Relaxed structures from a DFT study of an adlayer of TiCp on Al-terminated Al3Ti(110)

They can include metastable forms and reference structures, such as a clean host or a free molecule. Learned potentials proposed many of the starting structures, and made any amorphous part.

A slab (Al66C5H5Ti19, net moment 0.6 μB), relaxed in rev-vdW-DF2 with the first 48 atoms held:
95
Lattice="10.842 0 0 -2.7105 12.9145 0 0 0 27.5" pbc="T T F"
Al 1.355 2.152 6
Al 4.066 2.152 6
Al 6.776 2.152 6
Al 9.487 2.152 6
Al -1.355 6.457 6
Al 1.355 6.457 6
Al 4.066 6.457 6
Al 6.776 6.457 6
Al -1.355 10.762 6
Al 1.355 10.762 6
Al 4.066 10.762 6
Al 6.776 10.762 6
Al 0 0 7.355
Ti 2.711 0 7.355
Al 5.421 0 7.355
Ti 8.132 0 7.355
Ti 0 4.305 7.355
Al 2.71 4.305 7.355
Ti 5.421 4.305 7.355
Al 8.132 4.305 7.355
Al 0 8.61 7.355
Ti 2.711 8.61 7.355
Al 5.421 8.61 7.355
Ti 8.131 8.61 7.355
Al 1.355 2.152 8.71
Al 4.066 2.152 8.71
Al 6.776 2.152 8.71
Al 9.487 2.152 8.71
Al -1.355 6.457 8.71
Al 1.355 6.457 8.71
Al 4.066 6.457 8.71
Al 6.776 6.457 8.71
Al -1.355 10.762 8.71
Al 1.355 10.762 8.71
Al 4.066 10.762 8.71
Al 6.776 10.762 8.71
Ti 0 0 10.066
Al 2.711 0 10.066
Ti 5.421 0 10.066
Al 8.132 0 10.066
Al 0 4.305 10.066
Ti 2.71 4.305 10.066
Al 5.421 4.305 10.066
Ti 8.132 4.305 10.066
Ti 0 8.61 10.066
Al 2.711 8.61 10.066
Ti 5.421 8.61 10.066
Al 8.131 8.61 10.066
Al 1.354 2.153 11.402
Al 4.059 2.172 11.426
Al 6.782 2.174 11.426
Al 9.489 2.153 11.404
Al -1.355 6.457 11.411
Al 1.355 6.457 11.406
Al 4.066 6.457 11.401
Al 6.777 6.458 11.406
Al 1.35 10.741 11.427
Al 4.072 10.742 11.424
Al -1.357 10.761 11.404
Al 6.779 10.762 11.402
Al 5.422 0.001 12.701
Ti 2.731 0.002 12.818
Ti 0.001 4.307 12.782
Ti 5.421 4.324 12.762
Ti 2.712 8.592 12.763
Ti 8.132 8.608 12.782
Ti 5.402 12.913 12.818
Al 0.001 0 12.96
Al 2.72 4.294 12.977
Al 8.123 4.297 12.976
Al 0.01 8.619 12.976
Al 5.413 8.621 12.977
Al 1.351 2.163 14.047
Al 9.489 2.163 14.048
Al -1.357 10.754 14.049
Al 6.782 10.753 14.048
Al 4.089 2.129 14.11
Al 6.756 2.13 14.108
Al -1.354 6.458 14.065
Al 1.352 6.458 14.059
Al 4.066 6.457 14.054
Al 6.781 6.457 14.059
Al 1.377 10.785 14.111
Al 4.044 10.785 14.107
Ti 2.717 12.91 15.348
H 7.692 0.549 17.334
H 3.987 10.955 17.345
C 3.406 11.873 17.334
C 6.639 0.28 17.363
C 4.347 0.432 17.392
H 3.338 0.837 17.406
C 5.549 1.189 17.401
H 5.622 2.273 17.43
H 1.286 11.131 17.381
C 1.981 11.966 17.353

A slab (Al66C5H5Ti19, net moment 0.6 μB), relaxed in rev-vdW-DF2 with the first 48 atoms held:
95
Lattice="10.842 0 0 -2.7105 12.9145 0 0 0 27.5" pbc="T T F"
Al 1.355 2.152 6
Al 4.066 2.152 6
Al 6.776 2.152 6
Al 9.487 2.152 6
Al -1.355 6.457 6
Al 1.355 6.457 6
Al 4.066 6.457 6
Al 6.776 6.457 6
Al -1.355 10.762 6
Al 1.355 10.762 6
Al 4.066 10.762 6
Al 6.776 10.762 6
Al 0 0 7.355
Ti 2.711 0 7.355
Al 5.421 0 7.355
Ti 8.132 0 7.355
Ti 0 4.305 7.355
Al 2.71 4.305 7.355
Ti 5.421 4.305 7.355
Al 8.132 4.305 7.355
Al 0 8.61 7.355
Ti 2.711 8.61 7.355
Al 5.421 8.61 7.355
Ti 8.131 8.61 7.355
Al 1.355 2.152 8.71
Al 4.066 2.152 8.71
Al 6.776 2.152 8.71
Al 9.487 2.152 8.71
Al -1.355 6.457 8.71
Al 1.355 6.457 8.71
Al 4.066 6.457 8.71
Al 6.776 6.457 8.71
Al -1.355 10.762 8.71
Al 1.355 10.762 8.71
Al 4.066 10.762 8.71
Al 6.776 10.762 8.71
Ti 0 0 10.066
Al 2.711 0 10.066
Ti 5.421 0 10.066
Al 8.132 0 10.066
Al 0 4.305 10.066
Ti 2.71 4.305 10.066
Al 5.421 4.305 10.066
Ti 8.132 4.305 10.066
Ti 0 8.61 10.066
Al 2.711 8.61 10.066
Ti 5.421 8.61 10.066
Al 8.131 8.61 10.066
Al 1.353 2.153 11.402
Al 4.059 2.172 11.425
Al 6.782 2.174 11.426
Al 9.489 2.153 11.404
Al -1.356 6.457 11.411
Al 1.355 6.457 11.406
Al 4.065 6.457 11.401
Al 6.776 6.458 11.406
Al 1.349 10.741 11.426
Al 4.072 10.742 11.426
Al -1.358 10.761 11.404
Al 6.778 10.762 11.402
Al 5.42 0 12.701
Ti 2.729 0.002 12.818
Ti -0.001 4.307 12.782
Ti 5.42 4.323 12.763
Ti 2.71 8.591 12.762
Ti 8.13 8.608 12.782
Ti 5.401 12.913 12.818
Al -0.001 0 12.96
Al 2.718 4.294 12.977
Al 8.121 4.296 12.976
Al 0.009 8.618 12.976
Al 5.411 8.621 12.977
Al 1.348 2.162 14.047
Al 9.487 2.162 14.049
Al -1.359 10.752 14.048
Al 6.78 10.752 14.048
Al 4.086 2.131 14.107
Al 6.753 2.13 14.109
Al -1.356 6.457 14.065
Al 1.351 6.457 14.059
Al 4.065 6.457 14.054
Al 6.779 6.457 14.059
Al 1.375 10.785 14.11
Al 4.041 10.786 14.109
Ti 5.419 0.005 15.348
C 4.565 0.86 17.345
C 5.97 1.108 17.352
H 3.782 1.614 17.362
H 6.446 2.084 17.368
H 3.128 10.673 17.427
C 2.94 11.743 17.397
H 0.701 11.853 17.381
C 1.66 12.364 17.372
H 4.999 12.615 17.36
C 3.923 12.767 17.382

A slab (Al66C5H5Ti19, net moment 0.6 μB), relaxed in rev-vdW-DF2 with the first 48 atoms held:
95
Lattice="10.842 0 0 -2.7105 12.9145 0 0 0 27.5" pbc="T T F"
Al 1.355 2.152 6
Al 4.066 2.152 6
Al 6.776 2.152 6
Al 9.487 2.152 6
Al -1.355 6.457 6
Al 1.355 6.457 6
Al 4.066 6.457 6
Al 6.776 6.457 6
Al -1.355 10.762 6
Al 1.355 10.762 6
Al 4.066 10.762 6
Al 6.776 10.762 6
Al 0 0 7.355
Ti 2.711 0 7.355
Al 5.421 0 7.355
Ti 8.132 0 7.355
Ti 0 4.305 7.355
Al 2.71 4.305 7.355
Ti 5.421 4.305 7.355
Al 8.132 4.305 7.355
Al 0 8.61 7.355
Ti 2.711 8.61 7.355
Al 5.421 8.61 7.355
Ti 8.131 8.61 7.355
Al 1.355 2.152 8.71
Al 4.066 2.152 8.71
Al 6.776 2.152 8.71
Al 9.487 2.152 8.71
Al -1.355 6.457 8.71
Al 1.355 6.457 8.71
Al 4.066 6.457 8.71
Al 6.776 6.457 8.71
Al -1.355 10.762 8.71
Al 1.355 10.762 8.71
Al 4.066 10.762 8.71
Al 6.776 10.762 8.71
Ti 0 0 10.066
Al 2.711 0 10.066
Ti 5.421 0 10.066
Al 8.132 0 10.066
Al 0 4.305 10.066
Ti 2.71 4.305 10.066
Al 5.421 4.305 10.066
Ti 8.132 4.305 10.066
Ti 0 8.61 10.066
Al 2.711 8.61 10.066
Ti 5.421 8.61 10.066
Al 8.131 8.61 10.066
Al 1.349 2.131 11.426
Al 4.072 2.132 11.425
Al 6.778 2.152 11.402
Al 9.484 2.151 11.404
Al 1.348 6.477 11.425
Al 4.071 6.479 11.427
Al 6.778 6.458 11.404
Al 9.484 6.458 11.402
Al -1.356 10.762 11.406
Al 1.355 10.762 11.401
Al 4.065 10.763 11.406
Al 6.776 10.762 11.411
Al 2.71 4.305 12.701
Ti 0.019 4.306 12.818
Ti 5.401 4.303 12.818
Ti 2.709 8.628 12.762
Ti 8.13 8.612 12.782
Ti -0.001 12.897 12.763
Ti 5.42 12.913 12.782
Al 0.008 0.008 12.976
Al 5.411 0.011 12.977
Al 8.13 4.305 12.96
Al 0.008 8.599 12.977
Al 5.41 8.601 12.976
Al 6.779 2.143 14.048
Al 9.483 2.143 14.048
Al 6.776 6.467 14.049
Al 9.479 6.468 14.047
Al 1.374 2.174 14.108
Al 4.041 2.175 14.108
Al 1.376 6.434 14.108
Al 4.042 6.434 14.111
Al -1.36 10.762 14.059
Al 1.354 10.762 14.054
Al 4.068 10.762 14.059
Al 6.775 10.762 14.065
Ti 2.706 4.3 15.348
C 1.874 3.415 17.341
H 3.797 2.257 17.367
H 1.118 2.635 17.358
C 3.287 3.217 17.35
C 3.906 4.495 17.384
H 4.977 4.685 17.367
C 1.631 4.818 17.371
H 0.654 5.296 17.375
C 2.887 5.483 17.4
H 3.038 6.559 17.431

A slab (Al66C5H5Ti19, net moment 0.6 μB), relaxed in rev-vdW-DF2 with the first 48 atoms held:
95
Lattice="10.842 0 0 -2.7105 12.9145 0 0 0 27.5" pbc="T T F"
Al 1.355 2.152 6
Al 4.066 2.152 6
Al 6.776 2.152 6
Al 9.487 2.152 6
Al -1.355 6.457 6
Al 1.355 6.457 6
Al 4.066 6.457 6
Al 6.776 6.457 6
Al -1.355 10.762 6
Al 1.355 10.762 6
Al 4.066 10.762 6
Al 6.776 10.762 6
Al 0 0 7.355
Ti 2.711 0 7.355
Al 5.421 0 7.355
Ti 8.132 0 7.355
Ti 0 4.305 7.355
Al 2.71 4.305 7.355
Ti 5.421 4.305 7.355
Al 8.132 4.305 7.355
Al 0 8.61 7.355
Ti 2.711 8.61 7.355
Al 5.421 8.61 7.355
Ti 8.131 8.61 7.355
Al 1.355 2.152 8.71
Al 4.066 2.152 8.71
Al 6.776 2.152 8.71
Al 9.487 2.152 8.71
Al -1.355 6.457 8.71
Al 1.355 6.457 8.71
Al 4.066 6.457 8.71
Al 6.776 6.457 8.71
Al -1.355 10.762 8.71
Al 1.355 10.762 8.71
Al 4.066 10.762 8.71
Al 6.776 10.762 8.71
Ti 0 0 10.066
Al 2.711 0 10.066
Ti 5.421 0 10.066
Al 8.132 0 10.066
Al 0 4.305 10.066
Ti 2.71 4.305 10.066
Al 5.421 4.305 10.066
Ti 8.132 4.305 10.066
Ti 0 8.61 10.066
Al 2.711 8.61 10.066
Ti 5.421 8.61 10.066
Al 8.131 8.61 10.066
Al 1.355 2.152 11.401
Al 4.066 2.153 11.406
Al 6.776 2.152 11.411
Al 9.487 2.152 11.406
Al 1.362 6.437 11.424
Al 9.481 6.436 11.427
Al 4.068 6.457 11.402
Al 6.774 6.456 11.404
Al -1.362 10.782 11.426
Al 1.361 10.783 11.425
Al 4.069 10.763 11.404
Al 6.775 10.762 11.402
Al 0.001 8.61 12.701
Ti 2.71 0.019 12.762
Ti 8.132 0.002 12.782
Ti 0.001 4.287 12.763
Ti 5.421 4.303 12.782
Ti 2.692 8.608 12.817
Ti 8.152 8.611 12.818
Al 2.702 4.316 12.977
Al 8.142 4.314 12.976
Al 5.422 8.61 12.96
Al -2.701 12.903 12.977
Al 2.701 12.907 12.976
Al 4.071 6.448 14.048
Al 6.775 6.448 14.049
Al 4.068 10.773 14.048
Al 6.771 10.772 14.047
Al 1.356 2.153 14.054
Al 4.07 2.153 14.059
Al 6.777 2.153 14.065
Al 9.483 2.153 14.059
Al -1.334 6.479 14.111
Al 1.333 6.48 14.106
Al -1.332 10.74 14.11
Al 1.334 10.739 14.108
Ti 0.005 8.605 15.348
H 1.2 6.6 17.345
C 0.661 7.543 17.336
H 2.305 9.061 17.321
H 9.352 6.896 17.389
C -0.758 7.699 17.358
C 1.241 8.84 17.358
C -1.042 9.094 17.393
H 8.81 9.544 17.414
C 0.194 9.796 17.396
H 0.315 10.876 17.424

A slab (Al66C5H5Ti19, net moment 1.2 μB), relaxed in rev-vdW-DF2 with the first 48 atoms held:
95
Lattice="10.842 0 0 -2.7105 12.9145 0 0 0 27.5" pbc="T T F"
Al 1.355 2.152 6
Al 4.066 2.152 6
Al 6.776 2.152 6
Al 9.487 2.152 6
Al -1.355 6.457 6
Al 1.355 6.457 6
Al 4.066 6.457 6
Al 6.776 6.457 6
Al -1.355 10.762 6
Al 1.355 10.762 6
Al 4.066 10.762 6
Al 6.776 10.762 6
Al 0 0 7.355
Ti 2.711 0 7.355
Al 5.421 0 7.355
Ti 8.132 0 7.355
Ti 0 4.305 7.355
Al 2.71 4.305 7.355
Ti 5.421 4.305 7.355
Al 8.132 4.305 7.355
Al 0 8.61 7.355
Ti 2.711 8.61 7.355
Al 5.421 8.61 7.355
Ti 8.131 8.61 7.355
Al 1.355 2.152 8.71
Al 4.066 2.152 8.71
Al 6.776 2.152 8.71
Al 9.487 2.152 8.71
Al -1.355 6.457 8.71
Al 1.355 6.457 8.71
Al 4.066 6.457 8.71
Al 6.776 6.457 8.71
Al -1.355 10.762 8.71
Al 1.355 10.762 8.71
Al 4.066 10.762 8.71
Al 6.776 10.762 8.71
Ti 0 0 10.066
Al 2.711 0 10.066
Ti 5.421 0 10.066
Al 8.132 0 10.066
Al 0 4.305 10.066
Ti 2.71 4.305 10.066
Al 5.421 4.305 10.066
Ti 8.132 4.305 10.066
Ti 0 8.61 10.066
Al 2.711 8.61 10.066
Ti 5.421 8.61 10.066
Al 8.131 8.61 10.066
Al 1.36 2.154 11.406
Al 4.06 2.153 11.405
Al 6.775 2.168 11.411
Al 9.487 2.168 11.412
Al 1.355 6.457 11.41
Al 4.067 6.457 11.409
Al 6.776 6.457 11.409
Al 9.485 6.457 11.409
Al 4.065 10.747 11.411
Al 6.777 10.747 11.412
Al -1.351 10.761 11.406
Al 1.35 10.761 11.405
Ti 8.129 0 12.663
Ti 2.709 -0.001 12.797
Ti -0.002 4.298 12.787
Ti 5.423 4.295 12.787
Ti 2.712 8.617 12.788
Ti 8.13 8.617 12.786
Al 5.423 0 12.975
Al 10.835 -0.001 12.982
Al 2.711 4.319 12.955
Al 8.131 4.307 12.964
Al -0.001 8.594 12.954
Al 5.422 8.606 12.963
Al 1.365 2.164 14.063
Al 4.055 2.163 14.06
Al 6.763 2.184 14.107
Al 9.502 2.191 14.109
Al 1.356 6.457 14.068
Al 4.069 6.46 14.065
Al 6.777 6.457 14.064
Al 9.484 6.453 14.065
Al -1.345 10.75 14.062
Al 4.053 10.728 14.106
Al 6.791 10.721 14.109
Al 1.344 10.75 14.061
Ti 8.146 0 15.264
C 7.242 0.802 17.265
C 8.638 1.106 17.293
H 6.429 1.523 17.295
H 9.074 2.101 17.332
H 5.935 10.669 17.347
H 3.457 11.746 17.29
C 5.7 11.73 17.311
C 4.394 12.298 17.275
H 7.724 12.685 17.315
C 6.64 12.793 17.318

A slab (Al66C10H10Ti20, net moment 1.7 μB), relaxed in rev-vdW-DF2 with the first 48 atoms held:
106
Lattice="10.842 0 0 -2.7105 12.9145 0 0 0 27.5" pbc="T T F"
Al 1.355 2.152 6
Al 4.066 2.152 6
Al 6.776 2.152 6
Al 9.487 2.152 6
Al -1.355 6.457 6
Al 1.355 6.457 6
Al 4.066 6.457 6
Al 6.776 6.457 6
Al -1.355 10.762 6
Al 1.355 10.762 6
Al 4.066 10.762 6
Al 6.776 10.762 6
Al 0 0 7.355
Ti 2.711 0 7.355
Al 5.421 0 7.355
Ti 8.132 0 7.355
Ti 0 4.305 7.355
Al 2.71 4.305 7.355
Ti 5.421 4.305 7.355
Al 8.132 4.305 7.355
Al 0 8.61 7.355
Ti 2.711 8.61 7.355
Al 5.421 8.61 7.355
Ti 8.131 8.61 7.355
Al 1.355 2.152 8.71
Al 4.066 2.152 8.71
Al 6.776 2.152 8.71
Al 9.487 2.152 8.71
Al -1.355 6.457 8.71
Al 1.355 6.457 8.71
Al 4.066 6.457 8.71
Al 6.776 6.457 8.71
Al -1.355 10.762 8.71
Al 1.355 10.762 8.71
Al 4.066 10.762 8.71
Al 6.776 10.762 8.71
Ti 0 0 10.066
Al 2.711 0 10.066
Ti 5.421 0 10.066
Al 8.132 0 10.066
Al 0 4.305 10.066
Ti 2.71 4.305 10.066
Al 5.421 4.305 10.066
Ti 8.132 4.305 10.066
Ti 0 8.61 10.066
Al 2.711 8.61 10.066
Ti 5.421 8.61 10.066
Al 8.131 8.61 10.066
Al 1.354 2.147 11.405
Al 4.064 2.155 11.408
Al 6.778 2.156 11.414
Al 9.489 2.151 11.41
Al 1.36 6.437 11.401
Al 4.064 6.45 11.377
Al 6.774 6.45 11.404
Al 1.362 10.786 11.412
Al 4.064 10.768 11.376
Al 6.774 10.768 11.392
Al 9.479 6.436 11.478
Al -1.364 10.785 11.478
Al -0.006 8.617 12.744
Ti 8.117 8.615 12.736
Ti 2.71 0.013 12.776
Ti -0.001 4.292 12.771
Ti 5.422 4.319 12.784
Ti 2.702 8.606 12.783
Ti 5.423 12.902 12.783
Al 5.409 8.609 12.935
Al 5.41 0.017 12.965
Al 2.698 4.291 12.965
Al 8.146 4.327 12.992
Al -2.696 12.893 12.996
Al 4.042 6.429 13.998
Al 4.036 10.791 13.993
Al 1.35 2.149 14.061
Al 4.072 2.153 14.067
Al 6.779 2.158 14.07
Al 9.478 2.154 14.063
Al 6.758 6.43 14.075
Al 1.311 6.483 14.052
Al 1.322 10.735 14.073
Al 6.758 10.787 14.055
Al -1.353 6.494 14.264
Al -1.336 10.725 14.272
Ti 0.028 8.588 15.47
Ti 7.966 8.624 15.479
H 4.946 8.333 16.019
H 3.002 8.858 16.27
C 5.848 8.517 16.596
H 5.956 10.758 16.662
H 1.919 6.43 16.753
C 2.056 8.668 16.762
C 6.41 9.792 16.878
C 1.461 7.394 16.963
H 6.5 6.452 17.165
C 6.68 7.525 17.174
C 1.18 9.654 17.275
H 1.357 10.727 17.282
C 0.208 7.595 17.608
C 7.601 9.586 17.628
C 7.765 8.187 17.81
C 0.038 8.993 17.801
H -0.464 6.802 17.919
H 8.239 10.377 18.01
H -0.784 9.479 18.311
H 8.552 7.7 18.374

A slab (Al66C10H10Ti20), relaxed in rev-vdW-DF2 with the first 48 atoms held:
106
Lattice="10.842 0 0 -2.7105 12.9145 0 0 0 27.5" pbc="T T F"
Al 1.355 2.152 6
Al 4.066 2.152 6
Al 6.776 2.152 6
Al 9.487 2.152 6
Al -1.355 6.457 6
Al 1.355 6.457 6
Al 4.066 6.457 6
Al 6.776 6.457 6
Al -1.355 10.762 6
Al 1.355 10.762 6
Al 4.066 10.762 6
Al 6.776 10.762 6
Al 0 0 7.355
Ti 2.711 0 7.355
Al 5.421 0 7.355
Ti 8.132 0 7.355
Ti 0 4.305 7.355
Al 2.71 4.305 7.355
Ti 5.421 4.305 7.355
Al 8.132 4.305 7.355
Al 0 8.61 7.355
Ti 2.711 8.61 7.355
Al 5.421 8.61 7.355
Ti 8.131 8.61 7.355
Al 1.355 2.152 8.71
Al 4.066 2.152 8.71
Al 6.776 2.152 8.71
Al 9.487 2.152 8.71
Al -1.355 6.457 8.71
Al 1.355 6.457 8.71
Al 4.066 6.457 8.71
Al 6.776 6.457 8.71
Al -1.355 10.762 8.71
Al 1.355 10.762 8.71
Al 4.066 10.762 8.71
Al 6.776 10.762 8.71
Ti 0 0 10.066
Al 2.711 0 10.066
Ti 5.421 0 10.066
Al 8.132 0 10.066
Al 0 4.305 10.066
Ti 2.71 4.305 10.066
Al 5.421 4.305 10.066
Ti 8.132 4.305 10.066
Ti 0 8.61 10.066
Al 2.711 8.61 10.066
Ti 5.421 8.61 10.066
Al 8.131 8.61 10.066
Al 1.352 2.151 11.405
Al 4.063 2.154 11.404
Al 6.774 2.151 11.404
Al 9.484 2.154 11.405
Al 1.363 6.434 11.426
Al 4.064 6.436 11.427
Al 6.783 6.435 11.414
Al 9.484 6.435 11.434
Al -1.358 10.784 11.427
Al 1.362 10.785 11.414
Al 4.063 10.785 11.434
Al 6.784 10.785 11.426
Al 0.006 8.608 12.698
Al 5.427 8.612 12.698
Ti 2.707 0.02 12.759
Ti 8.128 0.017 12.765
Ti -0.003 4.288 12.765
Ti 5.418 4.285 12.759
Ti 2.723 8.611 12.843
Ti 8.144 8.609 12.843
Al 2.706 4.337 12.994
Al 8.129 4.335 12.992
Al 2.708 12.884 12.993
Al 8.126 12.883 12.994
Al 1.354 2.153 14.057
Al 4.064 2.154 14.055
Al 6.775 2.151 14.058
Al 9.486 2.153 14.057
Al -1.341 6.467 14.131
Al 1.307 6.5 14.108
Al 4.076 6.456 14.114
Al 6.73 6.485 14.079
Al 1.309 10.734 14.081
Al 6.729 10.719 14.11
Al -1.345 10.764 14.112
Al 4.081 10.753 14.129
Ti -0.06 8.641 15.348
Ti 5.361 8.579 15.348
H 7.852 7.764 16.872
H 2.431 9.455 16.873
C 6.848 8.1 17.111
C 1.427 9.119 17.111
H 1.62 6.878 17.167
C 0.995 7.766 17.222
C 6.416 9.453 17.222
H 7.041 10.34 17.168
H 5.732 6.169 17.292
C 5.728 7.256 17.313
C 0.307 9.962 17.314
H 0.311 11.049 17.293
C -0.407 7.78 17.492
C 4.598 8.078 17.544
C -0.823 9.14 17.544
C 5.014 9.439 17.492
H -1.025 6.906 17.681
H 3.593 7.723 17.745
H -1.828 9.495 17.745
H 4.396 10.313 17.682

A slab (Al66C10H10Ti20, net moment 1.5 μB), relaxed in rev-vdW-DF2 with the first 48 atoms held:
106
Lattice="10.842 0 0 -2.7105 12.9145 0 0 0 27.5" pbc="T T F"
Al 1.355 2.152 6
Al 4.066 2.152 6
Al 6.776 2.152 6
Al 9.487 2.152 6
Al -1.355 6.457 6
Al 1.355 6.457 6
Al 4.066 6.457 6
Al 6.776 6.457 6
Al -1.355 10.762 6
Al 1.355 10.762 6
Al 4.066 10.762 6
Al 6.776 10.762 6
Al 0 0 7.355
Ti 2.711 0 7.355
Al 5.421 0 7.355
Ti 8.132 0 7.355
Ti 0 4.305 7.355
Al 2.71 4.305 7.355
Ti 5.421 4.305 7.355
Al 8.132 4.305 7.355
Al 0 8.61 7.355
Ti 2.711 8.61 7.355
Al 5.421 8.61 7.355
Ti 8.131 8.61 7.355
Al 1.355 2.152 8.71
Al 4.066 2.152 8.71
Al 6.776 2.152 8.71
Al 9.487 2.152 8.71
Al -1.355 6.457 8.71
Al 1.355 6.457 8.71
Al 4.066 6.457 8.71
Al 6.776 6.457 8.71
Al -1.355 10.762 8.71
Al 1.355 10.762 8.71
Al 4.066 10.762 8.71
Al 6.776 10.762 8.71
Ti 0 0 10.066
Al 2.711 0 10.066
Ti 5.421 0 10.066
Al 8.132 0 10.066
Al 0 4.305 10.066
Ti 2.71 4.305 10.066
Al 5.421 4.305 10.066
Ti 8.132 4.305 10.066
Ti 0 8.61 10.066
Al 2.711 8.61 10.066
Ti 5.421 8.61 10.066
Al 8.131 8.61 10.066
Al 1.36 2.171 11.415
Al 4.07 2.151 11.401
Al 6.777 2.151 11.396
Al 9.48 2.171 11.424
Al 4.061 6.439 11.415
Al 6.783 6.439 11.424
Al -1.356 6.458 11.396
Al 1.351 6.459 11.401
Al -1.349 10.741 11.429
Al 1.355 10.762 11.397
Al 4.059 10.783 11.429
Al 6.776 10.762 11.456
Al -0.001 0.002 12.712
Al 5.422 8.608 12.712
Ti 2.696 0.004 12.814
Ti 8.156 0.015 12.807
Ti -0.001 4.322 12.758
Ti 5.422 4.287 12.758
Ti 2.726 8.605 12.814
Ti 8.107 8.595 12.807
Al 2.711 4.305 12.985
Al 8.132 4.305 12.986
Al -0.013 8.63 12.982
Al 2.724 12.894 12.982
Al 4.073 2.163 14.042
Al 6.773 2.16 14.042
Al -1.352 6.45 14.042
Al 1.348 6.446 14.042
Al 1.355 10.762 14.037
Al 1.345 2.146 14.084
Al 9.516 2.135 14.107
Al 4.076 6.463 14.083
Al 6.747 6.474 14.107
Al 4.092 10.716 14.111
Al -1.382 10.808 14.111
Al 6.776 10.762 14.198
Ti 0.061 0.061 15.359
Ti 5.361 8.549 15.359
H 2.854 8.591 17.148
H 2.563 0.012 17.152
H 1.15 2.307 17.203
H 4.273 6.299 17.2
C 1.486 0.095 17.276
C 0.74 1.302 17.264
C 4.68 7.306 17.262
C 3.931 8.511 17.273
C 10.203 0.967 17.395
C 6.058 7.644 17.396
C 4.834 9.596 17.412
C -2.129 11.927 17.412
H 9.376 1.67 17.452
H 6.886 6.942 17.455
C 6.152 9.061 17.488
H 4.557 10.646 17.462
H -1.855 10.876 17.462
C 7.395 12.464 17.486
H 7.07 9.629 17.611
H 6.476 11.899 17.607

A slab (Al66C10H10Ti20, net moment 1.7 μB), relaxed in rev-vdW-DF2 with the first 48 atoms held:
106
Lattice="10.842 0 0 -2.7105 12.9145 0 0 0 27.5" pbc="T T F"
Al 1.355 2.152 6
Al 4.066 2.152 6
Al 6.776 2.152 6
Al 9.487 2.152 6
Al -1.355 6.457 6
Al 1.355 6.457 6
Al 4.066 6.457 6
Al 6.776 6.457 6
Al -1.355 10.762 6
Al 1.355 10.762 6
Al 4.066 10.762 6
Al 6.776 10.762 6
Al 0 0 7.355
Ti 2.711 0 7.355
Al 5.421 0 7.355
Ti 8.132 0 7.355
Ti 0 4.305 7.355
Al 2.71 4.305 7.355
Ti 5.421 4.305 7.355
Al 8.132 4.305 7.355
Al 0 8.61 7.355
Ti 2.711 8.61 7.355
Al 5.421 8.61 7.355
Ti 8.131 8.61 7.355
Al 1.355 2.152 8.71
Al 4.066 2.152 8.71
Al 6.776 2.152 8.71
Al 9.487 2.152 8.71
Al -1.355 6.457 8.71
Al 1.355 6.457 8.71
Al 4.066 6.457 8.71
Al 6.776 6.457 8.71
Al -1.355 10.762 8.71
Al 1.355 10.762 8.71
Al 4.066 10.762 8.71
Al 6.776 10.762 8.71
Ti 0 0 10.066
Al 2.711 0 10.066
Ti 5.421 0 10.066
Al 8.132 0 10.066
Al 0 4.305 10.066
Ti 2.71 4.305 10.066
Al 5.421 4.305 10.066
Ti 8.132 4.305 10.066
Ti 0 8.61 10.066
Al 2.711 8.61 10.066
Ti 5.421 8.61 10.066
Al 8.131 8.61 10.066
Al 1.353 2.147 11.405
Al 4.064 2.155 11.408
Al 6.778 2.156 11.414
Al 9.489 2.151 11.41
Al 1.361 6.437 11.403
Al 6.774 6.45 11.4
Al 4.064 6.45 11.375
Al 1.36 10.785 11.41
Al 4.064 10.768 11.375
Al 6.774 10.768 11.396
Al 9.479 6.435 11.478
Al -1.364 10.784 11.479
Al -0.007 8.615 12.744
Ti 8.117 8.612 12.737
Ti 2.709 0.012 12.775
Ti -0.001 4.291 12.772
Ti 5.421 4.318 12.783
Ti 2.701 8.606 12.783
Ti 5.422 12.902 12.784
Al 5.408 8.609 12.937
Al 5.409 0.017 12.965
Al 2.697 4.289 12.965
Al 8.146 4.324 12.991
Al -2.697 12.89 12.996
Al 4.039 6.427 13.994
Al 4.035 10.791 13.993
Al 1.349 2.147 14.061
Al 4.072 2.153 14.067
Al 6.778 2.157 14.07
Al 9.478 2.152 14.064
Al 6.758 6.426 14.068
Al 1.313 6.484 14.057
Al 1.318 10.736 14.068
Al 6.755 10.787 14.064
Al -1.35 6.493 14.265
Al -1.342 10.721 14.273
Ti 0.029 8.595 15.471
Ti 7.955 8.611 15.48
H 4.937 8.212 16.038
H 2.999 8.962 16.282
C 5.842 8.415 16.604
H 5.882 10.656 16.693
H 1.982 6.508 16.771
C 2.054 8.748 16.768
C 6.365 9.704 16.901
C 1.496 7.459 16.976
H 6.562 6.364 17.143
C 6.708 7.442 17.164
C 1.147 9.712 17.271
H 1.292 10.79 17.273
C 0.236 7.627 17.616
C 7.564 9.524 17.643
C 7.774 8.129 17.804
C 0.024 9.022 17.799
H -0.414 6.817 17.93
H 8.18 10.33 18.032
H -0.813 9.487 18.302
H 8.579 7.659 18.358
